Relaxed structures: amorphous SiO2/HfO2 with an oxide layer of 75% Dy and 25% Ga

Each slab has the added oxide between SiO2 below and HfO2 above. Learned potentials melted, quenched and relaxed it. DFT then relaxed only its middle, for up to 12 steps.

A slab (Dy6Ga2Hf24O108Si24), relaxed in r2SCAN:
164
Lattice="10.5 0 0 0 10.5 0 0 0 29" pbc="T T F"
O 8.869 8.301 5.229
O 10.175 5.834 5.35
O 0.759 0.532 5.486
O 0.396 3.266 5.532
O 6.502 7.397 5.476
O 6.655 10.052 5.479
O 6.299 2.237 5.615
O 8.28 4 5.63
O 0.887 8.255 5.791
Si 10.03 7.358 5.917
Si 7.415 8.677 5.873
Si 9.808 4.388 6.024
O 5.803 4.938 6.028
Si 6.811 3.659 6.222
Si 0.844 1.93 6.337
Si 6.358 0.833 6.46
Si 0.954 9.727 6.472
Si 6.037 6.415 6.671
O 2.39 1.992 6.9
O 2.43 9.941 7.14
O 4.859 0.7 7.176
O 4.779 7.23 7.313
O 7.738 0.859 7.359
O 10.222 1.77 7.536
O 9.678 7.114 7.48
O 7.6 8.695 7.515
O 10.159 9.803 7.494
Si 3.263 0.778 7.61
O 9.866 4.404 7.639
O 6.827 3.411 7.818
O 7.197 6.24 7.83
Si 9.21 0.554 8.006
Si 8.287 7.394 8.248
O 2.878 5.903 8.38
O 4.265 3.652 8.637
Si 3.914 7.117 8.656
Si 5.873 3.656 9.106
O 3.183 0.891 9.199
Si 10.33 4.006 9.162
O 1.464 4.056 9.197
Si 3.007 4.538 9.44
O 8.96 0.154 9.543
O 8.205 7.223 9.816
O 6.502 4.964 9.871
O 6.122 2.387 10.011
O 10.117 2.587 9.959
O 9.307 4.945 10.018
O 4.253 7.804 9.981
Si 7.907 5.682 10.36
Si 3.085 0.691 10.803
O 3.357 4.894 10.936
Si 8.569 0.02 11.118
O 2.969 9.607 11.124
O 1.687 1.336 11.304
O 7.096 0.574 11.393
Si 0.243 2.142 11.389
O 4.402 1.241 11.517
Si 5.96 1.723 11.467
Si 4.078 8.486 11.533
O 8.579 9.058 11.766
O 9.784 0.862 11.899
O 7.667 5.955 11.893
O 5.54 8.974 11.881
O 0.355 3.262 12.476
O 6.272 2.624 12.703
O 3.487 7.57 12.688
Ga 7.077 8.63 12.76
Si 7.076 5.641 13.355
O 5.58 4.986 13.53
Dy 3.407 5.433 13.469
Dy 0.752 10.31 13.563
O 6.821 7.159 13.903
O 2.897 10.467 13.873
O 8.063 4.608 14.095
O 1.095 5.895 14.093
O 9.511 7.727 14.108
O 7.51 9.69 14.257
O 1.423 8.404 14.451
Hf 6.545 3.213 14.613
Dy 0.526 3.843 14.561
Si 0.422 7.179 14.806
Hf 3.43 8.711 14.762
O 0.754 1.545 14.862
Si 8.697 8.835 15.01
O 2.779 3.729 15.084
O 7.833 1.817 15.21
O 3.877 6.76 15.204
O 5.199 1.73 15.29
O 9.808 9.987 15.272
O 5.273 9.116 15.531
Dy 2.962 1.452 15.565
Hf 6.437 0.274 15.947
Dy 5.878 6.938 16.13
Hf 9.6 1.389 16.225
O 6.29 4.405 16.201
O 7.951 8.085 16.24
O 0.131 7.033 16.382
O 10.129 3.36 16.46
O 2.846 9.679 16.497
O 8.035 0.297 17.213
Dy 3.438 4.139 17.364
Ga 9.143 7.286 17.464
O 5.292 0.388 17.667
O 2.666 2.062 17.697
O 8.5 5.615 17.713
O 4.986 5.688 17.78
O 10.49 0.831 17.87
O 1.598 5.121 17.884
Hf 3.926 9.399 18.105
Hf 6.87 4.359 18.18
O 5.513 8.167 18.186
Hf 10.043 4.213 18.369
O 8.333 3.103 18.536
O 5.299 3.095 18.667
O 9.207 8.519 18.737
O 3.046 7.89 19.11
Hf 8.898 10.366 19.059
Hf 1.448 1.362 19.285
Hf 5.368 1.333 19.463
O 0.559 2.986 19.526
Hf 1.76 6.351 19.464
Hf 5.035 6.679 19.49
O 3.556 0.257 19.701
O 6.636 5.503 19.839
O 6.998 0.257 19.881
O 3.439 5.372 19.928
O 10.458 5.602 19.86
O 0.146 10.489 20.046
O 1.708 1.42 21.579
O 5.211 1.415 21.578
O 8.716 1.419 21.583
O 1.711 6.671 21.591
O 5.213 6.666 21.588
O 8.719 6.668 21.587
O 1.715 4.143 21.787
O 5.211 4.139 21.777
O 8.716 4.142 21.782
O 1.715 9.39 21.779
O 5.216 9.388 21.773
O 8.72 9.391 21.776
Hf 3.466 0.005 22.058
Hf 6.967 0.006 22.062
Hf 10.467 0.01 22.065
Hf 3.464 5.257 22.074
Hf 6.964 5.256 22.068
Hf 10.465 5.259 22.075
Hf 1.713 2.668 23.169
Hf 5.212 2.668 23.164
Hf 8.714 2.67 23.169
Hf 1.716 7.924 23.174
Hf 5.217 7.922 23.169
Hf 8.718 7.922 23.169
O 3.461 1.375 23.53
O 6.963 1.375 23.535
O 10.463 1.377 23.539
O 3.466 6.629 23.545
O 6.969 6.626 23.539
O 10.465 6.63 23.549
O 3.465 3.816 23.602
O 6.96 3.816 23.592
O 10.463 3.819 23.601
O 3.469 9.071 23.592
O 6.967 9.068 23.59
O 10.467 9.073 23.597

A slab (Dy6Ga2Hf24O108Si24), relaxed in r2SCAN:
164
Lattice="10.5 0 0 0 10.5 0 0 0 29" pbc="T T F"
O 4.819 0.511 5.268
O 2.461 5.691 5.432
O 5.513 8.206 5.42
O 1.726 8.403 5.535
O 7.354 10.024 5.536
O 10.147 10.12 5.508
O 2.208 0.648 5.596
O 3.628 3.132 5.622
O 5.112 5.533 5.609
O 7.657 6.452 5.573
O 10.402 6.494 5.802
Si 3.611 1.467 5.945
Si 5.764 9.775 5.864
Si 3.704 4.766 6.035
Si 6.106 6.777 6.012
Si 1.202 9.896 6.015
Si 1.471 6.856 6.07
Si 8.765 9.824 6.353
Si 8.962 6.721 6.544
O 8.879 8.307 6.949
O 8.666 0.412 7.543
O 3.866 1.414 7.545
O 5.441 9.821 7.471
O 6.324 6.992 7.618
O 1.096 9.805 7.619
O 8.414 3.063 7.69
O 3.632 4.993 7.655
O 1.766 6.825 7.679
O 8.94 5.704 7.824
Si 7.987 1.631 8.339
Si 5.03 0.634 8.362
O 6.371 1.542 8.412
Si 3.048 6.274 8.5
Si 8.961 4.293 8.62
O 4.09 7.516 8.698
O 0.04 3.918 8.981
Si 5.604 7.049 9.065
Si 0.711 10.19 9.12
O 0.736 1.305 9.215
O 5.654 5.579 9.687
O 9.789 9.645 9.757
O 4.485 0.566 9.856
O 8.469 1.503 9.86
Si 0.785 2.79 9.926
Dy 4.245 4.067 9.88
O 2.785 5.575 9.901
O 1.789 9.367 10.034
O 8.274 4.375 10.077
O 6.179 8.111 10.131
O 2.327 2.894 10.422
O 8.211 6.77 11.117
Si 8.961 1.847 11.331
O 10.327 2.706 11.262
Si 9.365 9.538 11.317
Si 8.332 5.211 11.493
Si 7.012 7.81 11.482
Dy 3.51 1.38 11.59
Si 1.61 9.193 11.628
O 5.175 3.007 11.665
O 7.869 9.183 11.686
O 0.058 8.65 12.043
O 9.516 0.49 12.079
O 1.753 0.205 12.202
O 7.755 2.347 12.211
O 6.988 4.788 12.297
O 2.659 8.202 12.312
O 9.62 5.044 12.425
Si 6.474 3.283 12.6
O 6.192 7.418 12.789
O 3.869 1.793 13.737
Ga 10.442 4.197 13.844
O 1.21 2.835 13.938
Si 2.928 8.598 13.898
O 4.067 9.741 13.867
Dy 0.478 0.747 14.068
O 6.41 3.092 14.2
O 1.014 5.641 14.289
Dy 10.479 7.479 14.389
O 1.459 9.166 14.408
Ga 6.725 6.942 14.468
Si 4.626 0.602 14.575
O 8.363 7.992 14.635
O 6.207 0.357 14.739
O 3.305 7.291 14.709
O 8.967 3.795 14.971
O 9.225 0.343 15.335
Si 7.393 3.822 15.305
O 6.779 5.329 15.302
Hf 2.664 2.697 15.516
O 3.745 4.385 15.456
Hf 7.52 9.613 15.627
O 5.967 8.119 15.667
Hf 2.456 5.91 15.882
O 3.906 0.988 15.98
O 1.153 1.421 16.141
O 0.84 7.13 16.431
O 1.431 4.148 16.637
O 6.968 3.207 16.813
Hf 10.067 0.729 17.256
Dy 5.227 4.621 17.294
O 8.829 9.313 17.307
O 3.824 6.407 17.357
O 6.404 9.844 17.403
O 0.861 9.67 17.512
O 9.45 2.698 17.567
Hf 5.193 7.926 17.563
O 3.665 2.924 17.709
O 9.31 6.136 17.676
O 6.492 6.373 17.696
Hf 10.322 4.413 17.838
Dy 4.824 0.862 17.957
Hf 10.285 7.958 17.979
O 3.762 9.316 18.001
O 8.753 0.822 18.926
Hf 7.725 2.716 18.973
Hf 2.158 9.807 19.049
Hf 2.271 2.592 19.124
Hf 7.776 6.108 19.136
Hf 7.615 9.651 19.088
O 0.91 1.107 19.209
O 1.052 4.232 19.387
O 6.255 4.329 19.392
O 8.834 4.373 19.388
O 8.746 7.944 19.425
O 3.376 0.944 19.487
O 6.349 1.092 19.498
O 1.064 8.085 19.495
O 6.086 8.166 19.465
O 2.162 2.728 21.143
O 2.157 6.227 21.142
O 2.163 9.741 21.144
O 7.414 2.729 21.16
O 7.409 6.232 21.16
O 7.418 9.738 21.161
O 10.132 2.728 21.347
O 4.884 6.232 21.346
O 10.129 6.228 21.343
O 10.135 9.73 21.348
O 4.888 2.731 21.353
O 4.889 9.733 21.352
Hf 0.749 0.981 21.629
Hf 6.003 0.982 21.646
Hf 0.745 4.479 21.626
Hf 5.999 4.481 21.642
Hf 0.744 7.979 21.625
Hf 5.999 7.982 21.643
Hf 3.409 2.73 22.733
Hf 8.666 2.726 22.743
Hf 3.407 6.23 22.731
Hf 8.663 6.227 22.742
Hf 3.411 9.733 22.731
Hf 8.668 9.729 22.744
O 2.118 0.985 23.104
O 7.372 0.981 23.122
O 2.114 4.482 23.1
O 7.368 4.48 23.116
O 2.115 7.982 23.094
O 7.369 7.981 23.117
O 4.558 0.981 23.165
O 9.815 0.978 23.164
O 4.554 4.483 23.161
O 9.811 4.477 23.161
O 4.554 7.981 23.162
O 9.811 7.975 23.159

A slab (Dy6Ga2Hf24O108Si24), relaxed in r2SCAN:
164
Lattice="10.5 0 0 0 10.5 0 0 0 29" pbc="T T F"
O 3.032 5.545 5.189
O 1.016 7.548 5.223
O 3.666 2.724 5.266
O 10.329 9.98 5.414
O 8.821 7.913 5.49
O 6.169 8.656 5.614
O 4.324 0.111 5.65
O 1.853 0.997 5.797
O 9.912 2.078 5.91
O 6.963 6.157 5.854
Si 2.386 6.914 5.871
O 3.54 8.05 5.851
Si 10.304 8.427 5.892
Si 3.625 4.202 5.955
Si 3.38 1.358 6.117
Si 0.332 0.782 6.232
Si 7.364 7.682 6.157
Si 4.714 9.126 6.195
O 7.902 3.769 6.342
O 5.187 4.408 6.323
O 10.488 4.592 6.634
Si 6.7 4.818 6.7
Si 9.413 3.357 6.778
O 2.556 3.998 7.179
O 1.871 6.428 7.354
O 10.494 8.426 7.522
Si 1.29 4.928 7.59
O 3.558 1.579 7.724
O 0.295 0.471 7.836
O 7.48 7.823 7.757
O 4.841 9.188 7.796
O 9.469 2.91 8.338
O 6.757 5.049 8.311
Si 10.331 9.633 8.612
O 4.723 3.605 8.938
Si 4.1 2.106 9.126
O 0.917 4.49 9.098
Si 7.744 8.435 9.221
O 8.846 9.619 9.159
Si 5.022 9.624 9.347
O 4.892 0.742 9.629
Si 10.074 3.707 9.585
Si 5.789 4.688 9.6
O 6.521 9.274 9.781
O 0.798 9.554 9.93
O 9.059 4.769 10.232
O 5.186 6.105 10.158
O 8.131 7.254 10.246
O 4.142 8.601 10.25
O 2.991 2.335 10.3
O 0.253 6.79 10.364
O 10.445 2.538 10.613
O 6.425 3.821 10.814
Si 9.306 6.286 10.779
Si 4.71 7.336 11.178
Si 1.058 9.869 11.47
O 2.477 0.107 11.661
Si 2.881 1.675 11.763
O 10.431 0.424 12.149
Si 0.093 2.075 12.123
Dy 1.411 6.596 12.121
O 3.458 6.847 12.053
O 5.897 7.886 12.127
Ga 5.611 3.147 12.273
O 9.373 6.176 12.431
O 1.632 2.408 12.547
O 4.268 1.731 12.583
O 0.931 8.686 12.564
O 9.458 2.715 13.023
O 4.506 4.386 12.971
O 6.777 2.068 13.228
Ga 6.549 8.463 13.699
O 8.416 8.464 13.81
Si 8.063 2.81 13.866
O 7.703 4.354 14.033
O 1.622 5.583 14.105
Hf 8.411 6.18 14.198
Dy 10.132 9.635 14.194
Hf 3.522 4.801 14.528
Dy 4.669 0.995 14.736
O 6.62 6.857 14.705
O 5.551 9.448 14.93
O 0.521 1.222 15.141
O 3.093 3.004 15.19
O 8.443 2.062 15.256
O 5.188 4.873 15.725
O 9.656 5.687 15.68
O 0.432 8.296 15.685
Hf 1.104 6.417 15.908
O 5.835 2.207 15.998
Si 9.669 1.404 16.054
O 3.129 6.446 16.084
O 3.06 0.517 16.194
Dy 5.192 7.37 16.258
O 9.251 10.346 16.3
Hf 1.858 2.201 16.52
Si 5.837 3.669 16.6
O 1.539 4.471 17.085
O 10.219 2.392 17.212
O 7.263 4.187 17.255
O 6.861 7.977 17.645
Hf 10.165 8.944 17.643
Dy 9.601 4.588 17.724
O 0.38 6.881 17.839
O 4.499 8.891 17.856
O 4.831 3.768 17.953
O 1.166 9.973 18.03
Hf 6.479 9.909 18.085
O 4.794 6.278 18.245
Hf 3.134 10.447 18.201
Hf 3.141 5.021 18.291
O 2.65 1.929 18.359
O 5.112 0.804 18.489
O 8.442 9.665 18.626
O 8.305 6.114 18.772
Hf 6.477 5.29 18.889
O 2.663 6.725 19.409
Hf 4.462 7.843 19.707
Hf 7.922 7.886 19.684
Dy 4.566 2.452 19.796
O 10.374 4.85 19.766
Hf 0.698 6.618 19.892
O 9.962 8.19 19.91
O 3.082 4.135 20.009
O 6.262 9.308 19.976
O 3.169 9.424 20.034
O 6.315 3.846 20.142
O 6.248 6.862 20.192
O 1.147 0.509 21.722
O 4.655 0.511 21.717
O 8.158 0.505 21.726
O 1.144 5.757 21.722
O 4.653 5.756 21.718
O 8.149 5.756 21.722
O 1.148 3.232 21.911
O 4.651 3.235 21.911
O 8.148 3.228 21.911
O 1.152 8.484 21.913
O 4.656 8.486 21.902
O 8.158 8.481 21.913
Hf 2.899 4.353 22.204
Hf 6.402 4.353 22.205
Hf 9.897 4.351 22.204
Hf 2.905 9.604 22.2
Hf 6.409 9.604 22.2
Hf 9.905 9.604 22.211
Hf 1.15 1.768 23.303
Hf 4.652 1.769 23.3
Hf 8.15 1.767 23.306
Hf 1.149 7.018 23.302
Hf 4.652 7.021 23.295
Hf 8.151 7.016 23.304
O 2.906 0.48 23.668
O 6.403 0.48 23.669
O 9.905 0.479 23.683
O 2.899 2.921 23.731
O 6.4 2.921 23.735
O 9.899 2.919 23.731
O 2.9 5.732 23.668
O 6.402 5.731 23.674
O 9.899 5.727 23.674
O 2.905 8.171 23.725
O 6.4 8.172 23.726
O 9.902 8.169 23.738

A slab (Dy6Ga2Hf24O108Si24), relaxed in r2SCAN:
164
Lattice="10.5 0 0 0 10.5 0 0 0 29" pbc="T T F"
O 9.397 2.346 5.285
O 0.727 4.237 5.319
O 8.346 4.826 5.293
Si 9.644 3.925 5.687
O 1.41 1.772 5.755
O 10.32 10.194 5.776
O 6.551 6.678 5.899
O 3.377 3.662 5.963
Si 10.37 1.303 6.072
Si 1.814 3.294 6.165
O 2.364 9.515 6.28
Si 7.235 5.285 6.409
O 4.699 8.564 6.504
O 6.019 4.172 6.554
Si 0.819 9.331 6.731
O 4.219 6.012 6.824
Si 4.443 4.417 6.947
Si 5.361 7.169 6.891
O 0.429 7.787 7.059
O 9.6 4.135 7.274
Si 3.451 9.07 7.409
O 9.992 1.498 7.653
O 1.483 3.366 7.763
O 7.773 5.666 7.919
O 2.749 7.837 8.246
O 0.869 9.965 8.231
Si 0.24 4.218 8.393
Si 1.226 7.245 8.408
O 5.928 7.349 8.419
O 4.053 10.207 8.411
O 4.112 3.984 8.471
O 0.948 5.666 8.504
Si 10.428 0.563 8.906
Si 7.174 6.499 9.139
O 8.987 -0.001 9.444
O 6.16 0.322 9.741
O 10.032 3.856 9.774
O 8.408 7.333 9.768
O 0.531 7.846 9.754
Si 4.559 0.087 9.879
O 0.877 1.311 9.986
O 7.909 2.278 9.991
Si 3.802 4.325 10.044
Si 7.697 0.691 10.197
O 6.381 5.74 10.306
O 3.592 1.254 10.406
O 2.427 3.505 10.41
O 3.565 5.855 10.415
Si 2.156 1.962 10.745
Si 9.748 7.534 10.681
Si 8.958 3.236 10.802
O 5.042 3.736 10.983
O 4.174 9.356 10.96
Dy 4.958 7.148 11.293
O 7.957 4.361 11.498
O 10.118 6.211 11.582
O 7.806 0.254 11.733
O 9.494 8.766 11.697
Si 6.3 4.463 11.761
O 9.639 2.578 12.07
O 1.891 1.801 12.33
O 6.966 8.278 12.411
Si 8.18 9.362 12.485
Si 4.14 9.661 12.631
O 5.282 0.252 12.696
O 5.939 5.714 12.774
O 6.459 3.207 13.026
Si 0.008 6.306 13.152
O 4.213 8.161 13.191
O 1.349 7.105 13.461
O 2.839 10.219 13.534
Ga 5.508 1.783 13.567
Dy 8.632 3.556 13.68
Si 2.413 1.335 13.764
O 9.22 7.006 13.922
O 8.477 9.745 14.019
O 10.457 4.916 14.102
O 3.75 2.171 14.205
Dy 6.896 7.149 14.296
Dy 2.565 8.078 14.882
O 1.351 1.419 14.966
O 9.372 2.275 15.213
O 5.958 1.238 15.279
O 7.933 5.12 15.321
Dy 9.697 0.019 15.566
O 3.896 6.254 15.551
O 5.465 8.424 15.663
Hf 9.746 6.288 15.804
O 2.401 3.885 16.022
O 0.694 8.935 16.058
Hf 0.442 2.969 16.156
O 1.39 6.343 16.243
O 8.247 7.661 16.17
Si 2.729 5.439 16.342
Dy 4.42 2.536 16.378
Hf 6.016 10.13 16.502
Ga 7.677 4.443 17.019
O 9.805 4.507 17.018
O 7.957 10.24 16.961
O 6.485 3.004 17.313
O 3.095 8.258 17.276
O 4.359 0.545 17.357
Hf 4.8 7.292 17.437
O 0.113 1.566 17.463
O 6.467 5.962 17.478
O 3.467 5.514 17.828
O 9.966 6.988 17.79
Hf 1.193 8.352 17.983
Hf 8.241 8.387 17.998
O 6.204 8.716 18.11
O 3.325 2.75 18.331
O 9.855 9.446 18.608
O 1.797 10.054 18.854
O 8.075 4.355 18.993
Hf 3.299 0.892 19.122
Hf 10.389 0.764 19.242
Hf 6.773 2.641 19.283
O 1.269 4.438 19.267
Hf 10.246 5.639 19.278
Hf 3.229 4.366 19.483
Hf 6.595 5.795 19.483
O 5.352 4.198 19.583
O 4.956 6.889 19.63
O 8.526 1.633 19.716
O 8.348 6.948 19.736
O 1.183 7.04 19.664
O 5.157 1.495 19.809
O 1.545 1.75 19.872
O 3.247 3.251 21.407
O 6.747 3.253 21.408
O 10.241 3.255 21.409
O 3.246 8.503 21.419
O 6.748 8.505 21.42
O 10.24 8.506 21.421
O 3.249 0.724 21.604
O 6.75 0.725 21.608
O 10.248 0.727 21.608
O 3.249 5.978 21.611
O 6.751 5.978 21.612
O 10.249 5.98 21.615
Hf 1.499 1.84 21.89
Hf 5 1.839 21.89
Hf 8.498 1.843 21.893
Hf 1.499 7.092 21.904
Hf 5.001 7.091 21.904
Hf 8.499 7.096 21.907
Hf 3.249 4.502 22.993
Hf 6.75 4.502 22.995
Hf 10.249 4.504 22.996
Hf 3.249 9.758 22.999
Hf 6.749 9.757 23.002
Hf 10.248 9.759 23.003
O 1.5 0.405 23.421
O 4.998 0.405 23.422
O 8.499 0.406 23.424
O 1.498 3.21 23.361
O 4.999 3.209 23.362
O 8.497 3.21 23.368
O 1.502 5.65 23.427
O 4.999 5.649 23.426
O 8.501 5.651 23.428
O 1.496 8.463 23.374
O 4.998 8.462 23.376
O 8.496 8.463 23.382

A slab (Dy6Ga2Hf24O108Si24), relaxed in r2SCAN:
164
Lattice="10.5 0 0 0 10.5 0 0 0 29" pbc="T T F"
O 6.332 1.3 5.145
O 9.19 0.723 5.165
O 3.861 0.31 5.308
O 1.359 10.039 5.391
O 3.289 8.157 5.572
O 3.444 5.372 5.724
Si 7.74 1.018 5.919
Si 10.483 0.13 6.036
Si 4.929 1.329 5.998
Si 2.856 9.693 5.954
O 4.402 2.863 6.078
Si 3.821 6.833 6.351
O 5.456 6.79 6.368
O 7.414 4.981 6.638
O 1.947 3.514 6.723
Si 3.469 4.04 6.674
O 8.003 7.577 6.734
O 7.447 10.14 6.701
O 0.426 1.409 6.907
O 7.867 2.301 6.905
O 9.841 3.925 6.872
O 9.927 9.384 6.91
Si 6.879 6.454 7.062
Si 0.567 2.962 7.298
Si 8.284 3.799 7.333
Si 8.409 9.022 7.339
O 5.157 0.792 7.532
O 3.045 9.826 7.584
O 3.082 6.84 7.829
O 3.98 4.497 8.179
O 5.314 8.679 8.352
Si 4.472 10.071 8.357
O 6.716 6.516 8.682
O 0.556 2.949 8.916
O 8.104 3.951 8.925
O 8.279 9.181 8.931
Si 3.447 5.814 9.024
Si 5.748 7.55 9.467
O 4.237 0.003 9.872
O 2.186 5.448 9.946
O 4.505 6.634 9.97
O 1.718 9.505 10.224
O 2.377 1.704 10.426
Si 0.922 2.404 10.368
Si 7.918 4.064 10.527
Si 8.067 8.923 10.516
Si 2.789 0.117 10.596
O 6.586 8.244 10.675
O 10.379 1.255 10.835
O 8.985 5.221 10.894
O 8.145 2.546 11.052
O 9.161 7.911 11.214
O 8.159 10.361 11.248
O 0.854 3.678 11.371
O 6.59 4.495 11.385
Si 1.632 5.103 11.439
Si 8.934 1.251 11.553
O 0.576 6.357 11.823
Si 9.401 6.41 11.889
Dy 1.328 8.632 12.141
O 3.046 10.366 12.176
O 5.257 2.553 12.616
O 2.739 5.074 12.55
Si 6.197 3.824 12.845
O 9.195 1.391 13.154
Dy 3.614 1.453 13.403
O 8.859 6.28 13.373
O 0.25 9.802 13.488
O 2.779 8.094 13.638
O 7.533 3.604 13.826
O 1.377 1.738 13.925
O 5.351 4.841 13.878
Si 0.014 0.782 13.984
Dy 3.378 5.971 14.369
Si 3.514 8.741 14.937
O 3.85 10.336 14.937
Dy 8.206 5.337 15.191
O 5.377 1.876 15.271
O 4.634 7.661 15.265
Ga 5.082 3.713 15.398
O 1.391 6.261 15.357
O 9.962 1.096 15.483
Dy 7.99 2.154 15.552
O 3.323 4.081 15.799
Dy 1.034 2.778 15.885
O 9.493 3.791 15.994
O 2.341 8.682 16.163
O 6.63 4.086 16.267
Si 1.142 7.485 16.32
Ga 4.229 1.032 16.453
O 10.156 8.082 16.459
O 2.67 1.828 16.998
O 4.599 10.268 17.764
O 7.93 10.275 17.84
O 0.322 2.04 17.88
O 7.993 2.461 17.911
O 1.178 4.466 17.9
O 1.579 7.206 17.903
O 4.893 2.441 17.973
O 4.693 4.987 18.017
O 8.163 5.082 17.993
O 7.873 7.753 18.002
Hf 3.097 3.739 18.12
O 4.615 7.798 18.167
Hf 9.585 9.066 18.173
O 1.008 9.846 18.2
Hf 9.757 3.75 18.318
Hf 6.439 3.902 18.357
Hf 2.851 8.959 18.357
Hf 6.292 9.011 18.402
Hf 0.986 1.006 19.437
Hf 8.03 1.161 19.512
Hf 8.148 6.436 19.535
Hf 4.565 1.177 19.564
Hf 1.197 6.175 19.588
Hf 4.62 6.363 19.57
O 9.691 0.021 19.738
O 2.911 5.173 19.737
O 2.904 10.488 19.707
O 6.263 0.004 19.775
O 2.844 2.522 19.82
O 9.915 5.248 19.755
O 6.402 5.318 19.834
O 9.845 7.795 19.806
O 6.366 2.569 20.013
O 9.687 2.579 20.02
O 2.784 7.751 20.02
O 6.356 7.824 20.04
O 1.076 1.407 21.646
O 4.572 1.408 21.648
O 8.075 1.407 21.647
O 1.076 6.658 21.651
O 4.573 6.657 21.651
O 8.072 6.659 21.651
O 1.073 3.929 21.839
O 4.574 3.93 21.844
O 8.074 3.93 21.842
O 1.074 9.179 21.842
O 4.577 9.182 21.84
O 8.073 9.179 21.845
Hf 2.823 2.812 22.132
Hf 6.324 2.812 22.132
Hf 9.824 2.811 22.131
Hf 2.825 8.062 22.135
Hf 6.323 8.06 22.137
Hf 9.824 8.061 22.136
Hf 1.075 0.146 23.228
Hf 4.575 0.146 23.229
Hf 8.075 0.145 23.23
Hf 1.074 5.395 23.23
Hf 4.573 5.396 23.233
Hf 8.074 5.396 23.23
O 2.823 1.435 23.604
O 6.325 1.43 23.599
O 9.824 1.431 23.6
O 2.824 6.686 23.607
O 6.321 6.681 23.607
O 9.824 6.682 23.605
O 2.821 4.244 23.658
O 6.325 4.24 23.661
O 9.824 4.242 23.659
O 2.825 9.496 23.657
O 6.323 9.49 23.666
O 9.825 9.492 23.662

A slab (Dy6Ga2Hf24O108Si24), relaxed in r2SCAN:
164
Lattice="10.5 0 0 0 10.5 0 0 0 29" pbc="T T F"
O 3.067 4.83 5.381
O 4.667 7.1 5.449
O 5.625 4.54 5.501
O 2.52 8.545 5.576
O 5.421 1.825 5.761
O 1.335 2.779 5.79
O 0.708 10.421 5.833
Si 4.436 5.567 5.895
O 0.04 7.7 5.911
O 4.965 9.688 5.894
O 9.241 5.176 6.021
Si 4.02 8.399 6.185
O 3.071 0.876 6.282
O 7.597 3.036 6.26
Si 1.106 8.886 6.293
Si 1.522 1.25 6.396
Si 5.995 3.208 6.366
Si 2.011 4.146 6.423
Si 4.64 0.647 6.527
Si 10.241 6.297 6.689
O 1.077 5.396 6.877
Si 8.636 4.002 6.991
O 4.352 5.691 7.516
O 9.753 3.099 7.732
O 2.792 3.655 7.776
O 3.855 8.33 7.815
O 1.115 1.322 7.941
O 5.402 3.393 7.89
O 1.316 8.785 7.92
O 5.012 0.699 8.111
O 7.817 4.798 8.147
O 9.558 6.74 8.108
Si 4.153 4.334 8.375
Si 10.461 2.067 8.749
Si 2.661 8.774 8.837
Si 8.626 5.834 9.076
Si 4.919 0.004 9.572
O 9.452 1.098 9.557
O 7.548 6.945 9.632
O 5.966 9.263 9.656
O 3.304 10.029 9.662
O 0.793 2.89 9.854
O 3.92 4.447 9.956
O 2.561 7.667 10.052
O 9.444 5.109 10.247
Si 6.476 7.885 10.435
O 5.087 6.996 10.508
O 5.177 1.046 10.777
O 9.963 9.456 10.955
Si 9.596 0.532 11.072
Si 1.479 2.407 11.218
Si 3.678 7.308 11.199
O 2.845 1.587 11.351
Si 3.402 4.394 11.483
O 0.4 1.28 11.827
O 1.922 3.848 11.833
Si 9.12 5.339 11.82
O 8.285 0.763 11.929
O 7.004 8.263 11.878
O 3.193 5.935 12.002
Si 4.66 1.761 12.192
O 7.584 5.252 12.178
O 9.56 6.916 12.185
Si 10.112 8.47 12.245
O 4.452 3.487 12.318
O 3.828 8.355 12.436
O 1.175 8.238 12.506
Dy 2.43 10.168 12.619
O 10.162 4.51 12.708
O 6.234 2.093 12.79
Si 7.588 1.347 13.267
O 4.054 0.857 13.383
O 9.332 9.07 13.498
Dy 1.216 6.297 13.701
Dy 7.607 7.344 13.687
O 8.456 2.579 13.835
Dy 6.467 4.205 13.787
O 5.665 6.254 13.977
Ga 4.432 7.57 14.134
O 7.258 0.254 14.379
Ga 9.785 3.706 14.381
O 1.538 10.105 14.581
O 8.477 5.341 14.69
O 1.056 4.43 14.84
O 5.341 8.986 14.78
O 2.879 7.036 14.979
O 10.45 7.196 15.39
Si 6.586 9.724 15.46
O 6.144 3.188 15.642
Dy 9.915 9.38 15.594
O 7.739 8.58 15.683
O 0.979 1.983 15.882
Hf 2.373 0.406 16.158
O 9.524 3.597 16.314
Hf 9.521 5.659 16.354
Hf 2.067 3.634 16.461
O 3.597 2.055 16.594
O 6.12 0.085 16.8
O 8.822 0.393 16.818
O 3.223 9.228 16.914
Hf 5.676 2.164 17.105
O 3.5 5.032 17.085
Hf 2.656 7.174 17.085
O 0.761 0.009 17.295
O 0.927 5.446 17.262
Hf 9.961 1.936 17.519
O 7.984 5.734 17.658
O 7.615 2.199 18.071
O 1.347 2.996 18.218
O 4.225 7.214 18.319
O 1.349 7.89 18.357
O 5.588 3.638 18.519
O 9.21 8.687 18.603
Hf 7.766 10.417 18.566
O 6.619 8.643 18.701
Hf 4.388 5.273 18.89
Dy 4.479 9.454 18.874
O 9.528 3.425 19.012
Hf 7.625 4.053 19.005
Hf 0.671 4.667 19.136
Hf 7.925 7.256 19.092
Hf 0.752 9.593 19.085
O 9.62 0.606 19.419
O 2.515 0.028 19.5
O 6.013 0.543 19.479
O 2.516 5.477 19.592
O 6.313 5.829 19.587
O 9.547 5.923 19.617
O 0.817 4.436 21.177
O 4.314 4.434 21.178
O 7.814 4.435 21.176
O 0.816 9.686 21.175
O 4.315 9.684 21.176
O 7.816 9.685 21.173
O 0.817 1.713 21.369
O 4.317 1.712 21.37
O 7.816 1.712 21.369
O 0.817 6.962 21.37
O 4.316 6.961 21.373
O 7.817 6.961 21.369
Hf 2.566 0.599 21.66
Hf 6.066 0.599 21.659
Hf 9.567 0.599 21.658
Hf 2.565 5.848 21.662
Hf 6.066 5.848 21.661
Hf 9.567 5.848 21.66
Hf 0.817 3.184 22.759
Hf 4.317 3.183 22.761
Hf 7.816 3.184 22.76
Hf 0.817 8.435 22.76
Hf 4.317 8.434 22.76
Hf 7.817 8.434 22.757
O 2.563 4.479 23.136
O 6.066 4.48 23.135
O 9.566 4.477 23.133
O 2.564 9.729 23.133
O 6.067 9.73 23.132
O 9.565 9.728 23.13
O 2.567 2.037 23.184
O 6.066 2.038 23.184
O 9.566 2.037 23.183
O 2.566 7.288 23.185
O 6.068 7.289 23.183
O 9.566 7.287 23.184
